Relaxed structures: I4/m Nb4N5(100) on Im-3m W(110)

3 cells of Nb4N5(100) on 13 of W(110), with [01-1] along [1-1-5]; the film is strained by +3.1% and +1.0% in the plane and −0.9% along its normal. The learned potential PET-MAD placed the film on the substrate, for up to three pairs of terminations. DFT then relaxed up to 6 Å on each side of the interface, with the rest of the substrate held and the rest of the film rigid, and the same atoms of each slab alone.

The interface (60 N, 48 Nb and 78 W atoms), relaxed in r2SCAN+rVV10:
186
Lattice="-6.3832 -5.1584 0 8.2069 -7.7376 0 0 0 38.4" pbc="T T F"
W 2.737 -11.604 6.575
W -0.911 -9.024 6.575
W 1.825 -9.024 6.575
W 4.56 -9.024 6.575
W -4.559 -6.445 6.575
W -1.823 -6.445 6.575
W 0.913 -6.445 6.575
W 3.648 -6.445 6.575
W 6.384 -6.445 6.575
W -2.735 -3.866 6.575
W 0.001 -3.866 6.575
W 2.737 -3.866 6.575
W -0.911 -1.287 6.575
W 0.913 -10.315 8.726
W 3.649 -10.315 8.726
W -2.734 -7.736 8.726
W 0.001 -7.736 8.726
W 2.737 -7.736 8.726
W 5.473 -7.736 8.726
W -6.382 -5.157 8.726
W -3.646 -5.157 8.726
W -0.911 -5.157 8.726
W 1.825 -5.157 8.726
W 4.561 -5.157 8.726
W -1.823 -2.578 8.726
W 0.913 -2.578 8.726
W 2.736 -11.606 10.954
W -0.912 -9.027 10.954
W 1.824 -9.027 10.954
W 4.559 -9.027 10.954
W -4.559 -6.448 10.954
W -1.824 -6.448 10.954
W 0.912 -6.448 10.954
W 3.647 -6.448 10.954
W 6.383 -6.448 10.954
W -2.736 -3.869 10.954
W 0 -3.869 10.954
W 2.736 -3.869 10.954
W -0.912 -1.29 10.954
W 0.913 -10.313 13.191
W 3.652 -10.312 13.183
W -2.738 -7.74 13.191
W -0.003 -7.74 13.195
W 2.73 -7.737 13.201
W 5.47 -7.738 13.177
W -3.643 -5.158 13.192
W -0.914 -5.166 13.197
W 1.814 -5.159 13.196
W 4.546 -5.155 13.193
W -1.827 -2.585 13.197
W 0.911 -2.586 13.19
W 0.002 -0.004 13.175
W 2.759 -11.579 15.394
W -0.925 -9.06 15.439
W 4.557 -9.014 15.413
W -4.561 -6.453 15.393
W 0.931 -6.458 15.44
W 3.641 -6.463 15.409
W 6.391 -6.424 15.385
W -0.034 -3.86 15.439
W 2.719 -3.862 15.449
W -0.927 -1.287 15.416
W 1.812 -9.009 15.463
W -1.851 -6.464 15.451
W -2.726 -3.875 15.476
W -6.256 -5.09 17.416
W 5.384 -7.681 17.526
W 3.66 -10.214 17.596
W -0.086 -7.772 17.635
W -0.895 -5.257 17.625
W 1.832 -5.163 17.552
W 0.899 -2.572 17.644
W -2.847 -7.712 17.653
W 4.485 -5.161 17.682
W 0.956 -10.419 17.767
W -3.586 -5.127 17.79
W -1.774 -2.571 17.834
W 2.669 -7.72 17.863
N 5.256 -9.114 18.982
N -1.542 -8.727 18.979
N -2.157 -4.315 19.058
N 0.001 -6.429 19.558
N -0.369 -2.205 19.563
N 0.662 -10.639 19.733
Nb 7.103 -7.882 19.698
Nb 0.544 -8.503 20.033
N 2.52 -8.232 20.003
Nb -0.05 -4.293 19.963
N -5.239 -4.952 20.246
Nb 1.71 -1.76 20.239
Nb 2.762 -10.753 20.276
Nb 2.091 -6.107 20.481
N 1.865 -4.01 20.459
Nb 4.512 -8.122 20.618
Nb 3.849 -3.883 20.807
Nb -3.144 -4.659 20.907
N 4.693 -10.271 21.143
N -2.72 -6.823 21.084
N 4.229 -5.967 21.056
Nb 0.011 -10.915 21.738
N 6.461 -7.875 21.734
Nb -0.68 -6.514 21.684
N -0.553 -8.742 21.774
N -1.099 -4.377 21.761
Nb -1.127 -2.204 21.783
N 1.985 -10.586 22.314
N 0.834 -1.965 22.308
N 1.388 -6.335 22.399
N 3.861 -8.19 22.966
N -3.731 -4.742 22.999
N 3.268 -3.908 23.003
Nb 3.846 -10.324 23.08
Nb -3.652 -6.95 23.103
Nb 3.408 -6.086 23.118
N -1.495 -6.615 23.703
N 5.484 -5.816 23.704
N -2.128 -2.373 23.712
Nb -1.119 -8.757 23.837
Nb 5.89 -8.027 23.812
Nb -1.726 -4.412 23.835
Nb 1.202 -10.658 24.299
Nb 0.625 -6.452 24.271
Nb 0.024 -2.063 24.265
N 0.98 -8.539 24.462
N 7.971 -7.68 24.462
N 0.372 -4.241 24.462
N 3.268 -10.438 25.14
Nb 3.139 -8.273 25.066
N -4.331 -6.999 25.14
N 2.66 -6.139 25.14
Nb -4.46 -4.834 25.066
Nb 2.531 -3.974 25.066
N -1.86 -8.88 25.776
N 5.131 -8.02 25.776
N -2.468 -4.581 25.776
N 0.615 -10.76 26.416
N 0.007 -6.461 26.416
N -0.6 -2.163 26.416
Nb 0.128 -8.629 26.483
Nb 7.119 -7.769 26.483
Nb -0.48 -4.33 26.483
N 2.296 -8.367 27.086
N -5.303 -4.928 27.086
N 1.688 -4.069 27.086
Nb 2.695 -10.502 27.213
Nb 2.087 -6.203 27.213
Nb 1.479 -1.904 27.213
Nb 4.38 -8.106 27.73
Nb -3.219 -4.667 27.73
Nb 3.773 -3.808 27.73
N 4.739 -10.249 27.761
N -2.86 -6.81 27.761
N 4.131 -5.951 27.761
Nb -0.26 -10.868 28.394
Nb -0.868 -6.569 28.394
Nb -1.476 -2.271 28.394
N -0.499 -8.712 28.509
N 6.492 -7.852 28.509
N -1.107 -4.413 28.509
N 1.91 -10.606 29.138
N 1.302 -6.307 29.138
N 0.694 -2.008 29.138
Nb 4.055 -10.328 29.882
N 3.734 -8.183 29.901
Nb -3.544 -6.889 29.882
Nb 3.447 -6.029 29.882
N -3.865 -4.744 29.901
N 3.127 -3.885 29.901
Nb -1.06 -8.788 30.386
Nb 5.931 -7.928 30.386
Nb -1.668 -4.489 30.386
N -1.486 -6.655 30.607
N 5.505 -5.795 30.607
N -2.094 -2.356 30.607
Nb 1.235 -10.689 30.915
Nb 0.627 -6.391 30.915
Nb 0.019 -2.092 30.915
N 0.837 -8.549 31.259
N 7.829 -7.689 31.259
N 0.23 -4.251 31.259
Nb 2.759 -8.295 31.642
Nb -4.84 -4.856 31.642
Nb 2.151 -3.996 31.642
N 3.119 -10.438 31.874
N 2.511 -6.139 31.874
N 1.904 -1.841 31.874

The strained slab of I4/m Nb4N5(100) alone (60 N and 48 Nb atoms), relaxed in r2SCAN+rVV10:
108
Lattice="-6.3832 -5.1584 0 8.2069 -7.7376 0 0 0 25.92" pbc="T T F"
N -1.474 -8.941 6.599
N 5.517 -8.081 6.599
N -2.083 -4.642 6.6
N 0.836 -10.834 7.146
N 0.229 -6.535 7.146
N -0.379 -2.236 7.146
Nb 0.351 -8.714 7.293
Nb 7.342 -7.853 7.293
Nb -0.257 -4.415 7.292
N 2.451 -8.437 7.667
N -5.148 -4.998 7.668
N 1.843 -4.139 7.668
Nb 2.684 -10.606 8.044
Nb 2.076 -6.307 8.044
Nb 1.468 -2.009 8.044
Nb 4.497 -8.184 8.114
Nb -3.103 -4.745 8.114
Nb 3.889 -3.886 8.114
N 4.814 -10.338 8.521
N -2.786 -6.899 8.521
N 4.206 -6.039 8.521
N -0.441 -8.8 9.133
N 6.55 -7.94 9.133
N -1.049 -4.501 9.133
Nb -0.052 -10.938 9.17
Nb -0.66 -6.64 9.17
Nb -1.267 -2.341 9.17
N 2.06 -10.681 9.837
N 1.452 -6.382 9.837
N 0.844 -2.084 9.837
N 3.954 -8.269 10.47
N -3.645 -4.83 10.47
N 3.346 -3.971 10.47
Nb 4.223 -10.422 10.639
Nb -3.375 -6.984 10.639
Nb 3.616 -6.124 10.639
Nb -1.042 -8.868 11.273
Nb 5.949 -8.009 11.273
N -1.457 -6.733 11.271
N 5.535 -5.873 11.271
Nb -1.65 -4.57 11.273
N -2.065 -2.434 11.271
Nb 1.215 -10.785 11.72
Nb 0.607 -6.486 11.72
Nb -0.001 -2.187 11.72
N 1.051 -8.621 11.912
N 8.043 -7.761 11.912
N 0.443 -4.323 11.912
Nb 3.211 -8.354 12.517
Nb -4.388 -4.916 12.517
Nb 2.603 -4.056 12.517
N 3.339 -10.52 12.591
N -4.26 -7.081 12.591
N 2.731 -6.221 12.591
N -1.788 -8.962 13.226
N 5.203 -8.102 13.226
N -2.396 -4.663 13.226
N 0.687 -10.842 13.867
Nb 0.199 -8.71 13.934
Nb 7.19 -7.851 13.934
N 0.079 -6.543 13.867
Nb -0.409 -4.412 13.934
N -0.529 -2.244 13.867
N 2.368 -8.449 14.537
N -5.231 -5.01 14.537
N 1.76 -4.151 14.537
Nb 2.766 -10.584 14.664
Nb 2.158 -6.285 14.664
Nb 1.55 -1.986 14.664
N 4.81 -10.331 15.212
Nb 4.452 -8.188 15.181
N -2.789 -6.892 15.212
N 4.202 -6.032 15.212
Nb -3.147 -4.749 15.181
Nb 3.844 -3.889 15.181
Nb -0.189 -10.95 15.845
Nb -0.797 -6.651 15.845
Nb -1.405 -2.353 15.845
N -0.428 -8.794 15.959
N 6.563 -7.934 15.959
N -1.036 -4.495 15.959
N 1.982 -10.688 16.589
N 1.374 -6.389 16.589
N 0.766 -2.09 16.589
Nb 4.126 -10.41 17.333
Nb -3.473 -6.971 17.333
Nb 3.518 -6.111 17.333
N 3.806 -8.265 17.352
N -3.793 -4.826 17.352
N 3.198 -3.966 17.352
Nb -0.989 -8.87 17.836
Nb 6.002 -8.01 17.836
Nb -1.597 -4.571 17.836
N -1.414 -6.737 18.057
N 5.577 -5.877 18.057
N -2.022 -2.438 18.057
Nb 1.306 -10.771 18.366
Nb 0.698 -6.472 18.366
Nb 0.09 -2.174 18.366
N 0.909 -8.631 18.71
N 7.9 -7.771 18.71
N 0.301 -4.332 18.71
Nb 2.83 -8.377 19.093
Nb -4.769 -4.938 19.093
Nb 2.222 -4.078 19.093
N 3.191 -10.52 19.325
N 2.583 -6.221 19.325
N 1.975 -1.922 19.325

The interface (60 N, 48 Nb and 78 W atoms), relaxed in r2SCAN+rVV10:
186
Lattice="-6.3832 -5.1584 0 8.2069 -7.7376 0 0 0 40.32" pbc="T T F"
W 2.737 -11.604 7.314
W -0.911 -9.024 7.314
W 1.825 -9.024 7.314
W 4.56 -9.024 7.314
W -4.559 -6.445 7.314
W -1.823 -6.445 7.314
W 0.913 -6.445 7.314
W 3.648 -6.445 7.314
W 6.384 -6.445 7.314
W -2.735 -3.866 7.314
W 0.001 -3.866 7.314
W 2.737 -3.866 7.314
W -0.911 -1.287 7.314
W 0.913 -10.315 9.465
W 3.649 -10.315 9.465
W -2.734 -7.736 9.465
W 0.001 -7.736 9.465
W 2.737 -7.736 9.465
W 5.473 -7.736 9.465
W -6.382 -5.157 9.465
W -3.646 -5.157 9.465
W -0.911 -5.157 9.465
W 1.825 -5.157 9.465
W 4.561 -5.157 9.465
W -1.823 -2.578 9.465
W 0.913 -2.578 9.465
W 2.736 -11.606 11.693
W -0.912 -9.027 11.693
W 1.824 -9.027 11.693
W 4.559 -9.027 11.693
W -4.559 -6.448 11.693
W -1.824 -6.448 11.693
W 0.912 -6.448 11.693
W 3.647 -6.448 11.693
W 6.383 -6.448 11.693
W -2.736 -3.869 11.693
W 0 -3.869 11.693
W 2.736 -3.869 11.693
W -0.912 -1.29 11.693
W 0.916 -10.32 13.931
W 3.648 -10.32 13.94
W -2.734 -7.746 13.91
W 0.007 -7.741 13.93
W 2.741 -7.749 13.934
W 5.472 -7.742 13.946
W 8.2 -7.736 13.946
W -3.646 -5.157 13.926
W 1.822 -5.168 13.933
W 4.565 -5.169 13.933
W -0.904 -5.148 13.908
W -1.829 -2.572 13.937
W 0.912 -2.58 13.925
W -0.886 -9.036 16.141
W -4.546 -6.458 16.146
W -1.807 -6.433 16.091
W 0.004 -3.847 16.134
W 2.731 -11.645 16.175
W 1.802 -9.047 16.18
W 4.583 -9.034 16.206
W 0.928 -6.458 16.172
W 3.625 -6.46 16.18
W 6.379 -6.453 16.208
W -2.743 -3.855 16.183
W 2.727 -3.896 16.162
W -0.903 -1.294 16.2
W -2.574 -7.676 18.144
W -0.826 -5.121 18.221
W 4.557 -5.167 18.349
W 0.86 -10.321 18.364
W 3.588 -10.303 18.36
W 2.675 -7.804 18.363
W 8.163 -7.759 18.425
W 5.519 -7.713 18.407
W -3.68 -5.233 18.423
W 0.885 -2.58 18.364
W 0.045 -7.715 18.494
W 1.886 -5.091 18.518
W -1.809 -2.646 18.597
N 3.572 -9.073 20.192
N 3.153 -4.776 20.163
Nb 2.667 -2.536 20.437
N -3.724 -5.518 20.472
N -1.427 -7.557 20.627
Nb 3.528 -6.851 20.622
Nb -1.602 -5.53 20.643
Nb -3.988 -3.471 20.71
N -2.043 -3.128 20.694
N 5.464 -6.66 20.943
Nb -1.127 -9.546 20.96
Nb 5.716 -8.756 21.136
Nb -0.068 -2.915 21.183
Nb 0.952 -11.689 21.695
N 0.862 -9.466 21.724
N 0.192 -5.063 21.726
N -0.371 -0.855 21.689
Nb 0.415 -7.308 21.753
Nb 2.969 -9.128 22.314
Nb 2.347 -4.781 22.349
N 3.028 -11.342 22.39
N 2.463 -7.016 22.372
N 1.835 -2.71 22.37
Nb -4.529 -5.749 22.489
N -2.591 -5.426 22.974
N 4.345 -4.59 22.956
N 4.975 -8.951 23.05
N -0.766 -3.066 23.631
Nb -0.124 -9.544 23.705
N -0.218 -7.316 23.66
N 6.797 -6.525 23.666
Nb -0.779 -5.126 23.723
Nb -1.209 -1.04 23.782
N 2.069 -9.251 24.343
N 1.517 -4.984 24.312
N -5.56 -5.806 24.382
Nb 2.451 -11.33 24.495
Nb 1.867 -7.146 24.494
Nb 1.258 -2.826 24.508
Nb 4.186 -9.029 24.947
Nb 3.604 -4.638 24.938
Nb -3.406 -5.613 24.976
N -3.002 -7.705 25.092
N 3.949 -6.829 25.112
N -3.636 -3.432 25.124
Nb -0.884 -7.451 25.712
Nb 6.107 -6.591 25.712
Nb -1.492 -3.152 25.712
N -0.755 -9.616 25.786
N 6.236 -8.757 25.786
N -1.363 -5.318 25.786
N 1.716 -11.497 26.422
N 1.108 -7.198 26.422
N 0.5 -2.9 26.422
Nb 3.704 -11.246 27.129
N 3.583 -9.078 27.062
Nb 3.096 -6.947 27.129
N -4.015 -5.639 27.062
N 2.976 -4.78 27.062
Nb 2.488 -2.648 27.129
N -1.726 -7.537 27.737
N 5.265 -6.677 27.737
N -2.334 -3.238 27.737
Nb -1.349 -9.688 27.892
Nb 5.642 -8.828 27.892
Nb -1.957 -5.389 27.892
Nb 0.978 -11.589 28.362
N 0.731 -9.431 28.377
Nb 0.37 -7.29 28.362
N 0.123 -5.133 28.377
Nb -0.238 -2.991 28.362
N -0.485 -0.834 28.377
Nb 2.701 -9.18 29.029
Nb -4.898 -5.742 29.029
Nb 2.093 -4.882 29.029
N 2.981 -11.333 29.179
N 2.373 -7.034 29.179
N 1.765 -2.736 29.179
N 4.838 -8.931 29.818
N -2.761 -5.492 29.818
N 4.23 -4.632 29.818
Nb -0.041 -9.517 30.47
Nb 6.95 -8.658 30.47
N -0.281 -7.363 30.507
N 6.71 -6.503 30.507
Nb -0.649 -5.219 30.47
N -0.889 -3.064 30.507
N 2.077 -9.266 31.161
N -5.522 -5.827 31.161
N 1.469 -4.967 31.161
Nb 2.38 -11.42 31.529
Nb 1.773 -7.121 31.529
Nb 1.165 -2.822 31.529
Nb 4.183 -9.01 31.594
Nb -3.416 -5.571 31.594
Nb 3.575 -4.711 31.594
N -3.182 -7.735 32.039
N 3.809 -6.875 32.039
N -3.79 -3.436 32.039
Nb -1.06 -7.453 32.322
Nb 5.931 -6.593 32.322
Nb -1.668 -3.154 32.322
N -0.925 -9.629 32.435
N 6.066 -8.769 32.435
N -1.532 -5.33 32.435
N 1.361 -11.525 33.054
N 0.753 -7.226 33.054
N 0.146 -2.928 33.054

The strained slab of I4/m Nb4N5(100) alone (60 N and 48 Nb atoms), relaxed in r2SCAN+rVV10:
108
Lattice="-6.3832 -5.1584 0 8.2069 -7.7376 0 0 0 25.92" pbc="T T F"
N 3.747 -9.101 6.539
N -3.851 -5.663 6.541
N 3.139 -4.803 6.539
Nb -3.488 -7.796 6.853
Nb 3.502 -6.936 6.853
Nb -4.097 -3.495 6.853
N -1.548 -7.554 7.18
N 5.443 -6.694 7.18
N -2.156 -3.255 7.18
Nb -1.359 -9.72 7.534
Nb 5.631 -8.86 7.534
Nb -1.967 -5.421 7.534
N 0.789 -9.455 7.835
N 0.182 -5.157 7.835
N -0.427 -0.858 7.835
Nb 0.924 -11.629 8.077
Nb 0.315 -7.33 8.077
Nb -0.292 -3.031 8.077
N 3.129 -11.35 8.582
Nb 2.847 -9.199 8.56
N 2.521 -7.051 8.582
Nb -4.754 -5.76 8.56
Nb 2.239 -4.899 8.56
N 1.913 -2.752 8.582
N 4.978 -8.947 9.324
N -2.621 -5.508 9.323
N 4.37 -4.649 9.323
N -0.19 -7.392 9.967
N 6.801 -6.533 9.967
N -0.798 -3.094 9.967
Nb 0.143 -9.537 10.092
Nb -0.465 -5.239 10.092
Nb -1.073 -0.94 10.092
N 2.098 -9.299 10.695
N -5.501 -5.86 10.695
N 1.49 -5 10.695
Nb 2.529 -11.434 10.758
Nb 1.921 -7.135 10.758
Nb 1.313 -2.836 10.758
Nb 4.155 -9.044 11.204
Nb -3.444 -5.605 11.204
Nb 3.547 -4.745 11.204
N -2.99 -7.737 11.379
N 4.001 -6.877 11.379
N -3.598 -3.438 11.379
Nb -0.86 -7.48 11.982
Nb 6.131 -6.62 11.982
Nb -1.468 -3.182 11.982
N -0.732 -9.646 12.056
N 6.26 -8.786 12.056
N -1.339 -5.347 12.056
N 1.74 -11.526 12.692
N 1.132 -7.228 12.692
N 0.524 -2.929 12.692
N 3.607 -9.108 13.332
N -3.992 -5.669 13.332
N 2.999 -4.809 13.332
Nb 3.728 -11.275 13.399
Nb 3.12 -6.976 13.399
Nb 2.512 -2.678 13.399
N -1.703 -7.566 14.007
N 5.288 -6.707 14.007
N -2.311 -3.268 14.007
Nb -1.325 -9.718 14.163
Nb 5.666 -8.858 14.163
Nb -1.933 -5.419 14.163
Nb 1.002 -11.618 14.633
N 0.754 -9.461 14.647
Nb 0.394 -7.32 14.633
N 0.146 -5.162 14.647
Nb -0.214 -3.021 14.633
N -0.462 -0.863 14.647
Nb 2.725 -9.21 15.299
Nb -4.874 -5.771 15.299
Nb 2.117 -4.911 15.299
N 3.004 -11.362 15.449
N 2.396 -7.064 15.449
N 1.788 -2.765 15.449
N 4.862 -8.96 16.088
N -2.737 -5.521 16.088
N 4.254 -4.662 16.088
Nb -0.018 -9.547 16.74
Nb 6.973 -8.687 16.74
Nb -0.626 -5.248 16.74
N -0.257 -7.392 16.777
N 6.734 -6.533 16.777
N -0.865 -3.094 16.777
N 2.1 -9.295 17.431
N -5.499 -5.856 17.431
N 1.492 -4.996 17.431
Nb 2.404 -11.449 17.799
Nb 1.796 -7.151 17.799
Nb 1.188 -2.852 17.799
Nb 4.207 -9.04 17.865
Nb -3.392 -5.601 17.865
Nb 3.599 -4.741 17.865
N -3.158 -7.764 18.31
N 3.833 -6.904 18.31
N -3.766 -3.466 18.31
Nb -1.037 -7.482 18.592
Nb 5.954 -6.622 18.592
Nb -1.645 -3.184 18.592
N -0.901 -9.659 18.705
N 6.09 -8.799 18.705
N -1.509 -5.36 18.705
N 1.385 -11.554 19.325
N 0.777 -7.256 19.325
N 0.169 -2.957 19.325

The interface (60 N, 48 Nb and 78 W atoms), relaxed in r2SCAN+rVV10:
186
Lattice="-6.3832 -5.1584 0 8.2069 -7.7376 0 0 0 40.32" pbc="T T F"
W 2.737 -11.604 7.143
W -0.911 -9.024 7.143
W 1.825 -9.024 7.143
W 4.56 -9.024 7.143
W -4.559 -6.445 7.143
W -1.823 -6.445 7.143
W 0.913 -6.445 7.143
W 3.648 -6.445 7.143
W 6.384 -6.445 7.143
W -2.735 -3.866 7.143
W 0.001 -3.866 7.143
W 2.737 -3.866 7.143
W -0.911 -1.287 7.143
W 0.913 -10.315 9.294
W 3.649 -10.315 9.294
W -2.734 -7.736 9.294
W 0.001 -7.736 9.294
W 2.737 -7.736 9.294
W 5.473 -7.736 9.294
W -6.382 -5.157 9.294
W -3.646 -5.157 9.294
W -0.911 -5.157 9.294
W 1.825 -5.157 9.294
W 4.561 -5.157 9.294
W -1.823 -2.578 9.294
W 0.913 -2.578 9.294
W 2.736 -11.606 11.522
W -0.912 -9.027 11.522
W 1.824 -9.027 11.522
W 4.559 -9.027 11.522
W -4.559 -6.448 11.522
W -1.824 -6.448 11.522
W 0.912 -6.448 11.522
W 3.647 -6.448 11.522
W 6.383 -6.448 11.522
W -2.736 -3.869 11.522
W 0 -3.869 11.522
W 2.736 -3.869 11.522
W -0.912 -1.29 11.522
W 1.825 -12.881 13.746
W -1.823 -2.583 13.741
W 0.906 -10.31 13.77
W 3.64 -10.31 13.757
W -2.735 -7.751 13.763
W 0 -7.741 13.771
W 2.734 -7.74 13.77
W 5.477 -7.734 13.756
W -3.649 -5.164 13.76
W -0.911 -5.161 13.753
W 1.822 -5.169 13.762
W 4.555 -5.165 13.763
W 0.916 -2.581 13.761
W -0.899 -1.27 15.94
W 2.732 -11.579 15.973
W -0.897 -9.034 16.016
W 1.811 -9.016 16.045
W 4.572 -9.038 15.983
W 3.658 -6.49 16.002
W -4.564 -6.444 15.987
W -1.84 -6.442 15.998
W 0.915 -6.446 16.007
W 6.368 -6.431 16.033
W -2.746 -3.887 15.98
W 0.017 -3.868 15.988
W 2.714 -3.886 15.998
W -1.677 -2.533 18.005
W -2.849 -7.73 18.111
W -6.312 -5.103 18.083
W 3.633 -10.318 18.162
W -0.049 -7.766 18.243
W 2.685 -7.776 18.223
W -0.892 -5.191 18.178
W 1.786 -5.172 18.162
W 4.528 -5.117 18.189
W 5.447 -7.839 18.303
W 0.903 -2.58 18.348
W -3.599 -5.062 18.356
W 0.937 -10.387 18.52
N -1.562 -8.686 19.573
N -2.49 -4.782 20.142
N -0.559 -2.574 20.102
Nb -2.85 -2.597 20.3
N 5.536 -8.124 20.392
Nb -1.944 -6.734 20.406
Nb 5.162 -6.123 20.508
Nb -0.543 -0.604 20.537
N 0.567 -10.516 20.573
Nb 0.833 -8.484 20.946
Nb 0.136 -4.453 20.903
N 0.019 -6.562 20.992
N 1.948 -4.173 21.549
N 2.647 -8.341 21.611
N -5.202 -5.195 21.67
Nb -3.437 -4.853 22.234
N 4.838 -10.42 22.298
N -2.687 -6.916 22.291
N 4.27 -6.018 22.329
Nb 4.443 -8.255 22.388
Nb 3.681 -3.927 22.367
N -0.362 -8.795 22.827
N -0.988 -4.503 22.8
N 6.649 -7.914 22.872
Nb -0.555 -6.662 23.073
Nb -0.01 -10.83 23.153
Nb -1.3 -2.447 23.167
Nb 1.082 -4.18 23.547
Nb 1.756 -8.556 23.574
Nb -6.085 -5.241 23.628
N 2.07 -10.731 23.717
N 0.83 -2.117 23.718
N 1.48 -6.367 23.751
Nb 4.151 -10.44 24.305
Nb -3.309 -6.998 24.334
Nb 3.558 -6.13 24.3
N -3.905 -4.891 24.298
N 3.806 -8.29 24.412
N 3.154 -3.998 24.384
N -1.364 -6.739 25.036
N 5.589 -5.858 25.03
N -2.025 -2.494 25.031
Nb 1.209 -10.807 25.739
N 1.089 -8.64 25.672
N 8.08 -7.78 25.672
Nb 0.601 -6.509 25.739
N 0.481 -4.341 25.672
Nb -0.007 -2.21 25.739
N 3.378 -10.537 26.347
N -4.221 -7.098 26.347
N 2.77 -6.239 26.347
Nb 3.148 -8.39 26.502
Nb -4.451 -4.951 26.502
Nb 2.54 -4.091 26.502
Nb -2.116 -6.842 26.97
Nb 4.875 -5.983 26.97
Nb -2.724 -2.544 26.97
N -1.738 -8.999 27.121
N 5.253 -8.139 27.121
N -2.346 -4.7 27.121
Nb 0.421 -8.732 27.726
Nb 7.412 -7.872 27.726
Nb -0.187 -4.433 27.726
N 0.55 -10.897 27.8
N -0.058 -6.599 27.8
N -0.666 -2.3 27.8
N 2.39 -8.487 28.415
N -5.209 -5.048 28.415
N 1.782 -4.189 28.415
Nb 4.372 -8.243 29.147
Nb -3.227 -4.804 29.147
Nb 3.764 -3.944 29.147
N 4.819 -10.374 29.152
N -2.78 -6.935 29.152
N 4.211 -6.075 29.152
N -0.466 -8.838 29.728
N 6.525 -7.978 29.728
N -1.074 -4.539 29.728
Nb -0.095 -10.975 29.807
Nb -0.703 -6.676 29.807
Nb -1.311 -2.378 29.807
Nb 1.595 -8.583 30.362
Nb -6.004 -5.144 30.362
Nb 0.987 -4.284 30.362
N 2.007 -10.719 30.493
N 1.4 -6.42 30.493
N 0.792 -2.122 30.493
N 3.731 -8.317 31.194
N -3.868 -4.878 31.194
N 3.123 -4.018 31.194
Nb 4.404 -10.418 31.306
Nb -3.196 -6.979 31.306
Nb 3.796 -6.12 31.306
N -1.392 -6.77 31.883
N 5.599 -5.911 31.883
N -2 -2.472 31.883
Nb 1.234 -10.828 32.325
Nb 0.627 -6.529 32.325
Nb 0.019 -2.23 32.325
N 1.016 -8.665 32.516
N 8.007 -7.805 32.516
N 0.408 -4.366 32.516
Nb 2.913 -8.409 32.973
Nb -4.686 -4.97 32.973
Nb 2.305 -4.11 32.973
N 3.27 -10.558 33.184
N 2.662 -6.259 33.184
N 2.054 -1.961 33.184

The strained slab of I4/m Nb4N5(100) alone (60 N and 48 Nb atoms), relaxed in r2SCAN+rVV10:
108
Lattice="-6.3832 -5.1584 0 8.2069 -7.7376 0 0 0 25.92" pbc="T T F"
N -1.837 -8.959 6.48
N 5.154 -8.099 6.48
N -2.445 -4.66 6.48
Nb -2.094 -6.796 6.699
Nb 4.898 -5.936 6.699
Nb -2.701 -2.497 6.699
N 0.43 -10.842 7.139
N -0.178 -6.543 7.139
N -0.786 -2.245 7.139
Nb 0.17 -8.687 7.343
Nb 7.161 -7.827 7.343
Nb -0.438 -4.388 7.343
N 2.199 -8.443 7.799
N -5.4 -5.004 7.799
N 1.591 -4.145 7.799
Nb 3.972 -8.234 8.431
Nb -3.627 -4.795 8.431
Nb 3.364 -3.935 8.431
N 4.717 -10.327 8.479
N -2.882 -6.888 8.479
N 4.109 -6.028 8.479
N -0.619 -8.796 9.22
N 6.372 -7.936 9.22
N -1.227 -4.497 9.22
Nb -0.151 -10.924 9.316
Nb -0.759 -6.625 9.316
Nb -1.367 -2.326 9.316
Nb 1.494 -8.53 9.847
Nb -6.105 -5.091 9.847
Nb 0.886 -4.232 9.847
N 1.891 -10.669 9.974
N 1.283 -6.371 9.974
N 0.675 -2.072 9.974
Nb 4.014 -10.408 10.509
Nb -3.585 -6.968 10.509
Nb 3.406 -6.109 10.509
N 3.576 -8.274 10.574
N -4.023 -4.835 10.574
N 2.968 -3.975 10.574
N -1.576 -6.723 11.281
N 5.415 -5.863 11.281
N -2.184 -2.424 11.281
N 0.9 -8.612 11.898
N 7.891 -7.752 11.898
N 0.292 -4.313 11.898
Nb 1.021 -10.779 11.965
Nb 0.413 -6.48 11.965
Nb -0.195 -2.182 11.965
N 3.189 -10.509 12.573
N 2.581 -6.21 12.573
N 1.974 -1.912 12.573
Nb 2.959 -8.362 12.729
Nb -4.64 -4.923 12.729
Nb 2.351 -4.063 12.729
Nb -2.305 -6.814 13.196
Nb 4.686 -5.954 13.196
Nb -2.913 -2.515 13.196
N -1.927 -8.97 13.347
N 5.064 -8.111 13.347
N -2.535 -4.672 13.347
N 0.361 -10.869 14.026
Nb 0.233 -8.704 13.952
Nb 7.224 -7.844 13.952
N -0.247 -6.57 14.026
Nb -0.375 -4.405 13.952
N -0.855 -2.272 14.026
N 2.201 -8.459 14.642
N -5.397 -5.02 14.642
N 1.594 -4.16 14.642
N 4.63 -10.345 15.378
Nb 4.183 -8.215 15.374
N -2.969 -6.906 15.378
N 4.022 -6.047 15.378
Nb -3.416 -4.776 15.374
Nb 3.575 -3.916 15.374
N -0.654 -8.809 15.954
N 6.337 -7.95 15.954
Nb -0.891 -6.648 16.033
Nb 6.1 -5.788 16.033
N -1.262 -4.511 15.954
Nb -1.499 -2.349 16.033
Nb 1.406 -8.554 16.588
Nb -6.193 -5.115 16.588
Nb 0.798 -4.256 16.588
N 1.819 -10.691 16.72
N 1.211 -6.392 16.72
N 0.603 -2.093 16.72
N 3.542 -8.289 17.421
N -4.057 -4.85 17.421
N 2.935 -3.99 17.421
Nb 4.215 -10.39 17.533
Nb -3.384 -6.951 17.533
Nb 3.607 -6.091 17.533
N -1.581 -6.742 18.109
N 5.41 -5.882 18.109
N -2.189 -2.443 18.109
Nb 1.046 -10.799 18.552
Nb 0.438 -6.501 18.552
Nb -0.17 -2.202 18.552
N 0.827 -8.636 18.742
N 7.818 -7.776 18.742
N 0.219 -4.338 18.742
Nb 2.724 -8.381 19.2
Nb -4.875 -4.942 19.2
Nb 2.116 -4.082 19.2
N 3.082 -10.53 19.411
N 2.474 -6.231 19.411
N 1.866 -1.932 19.411
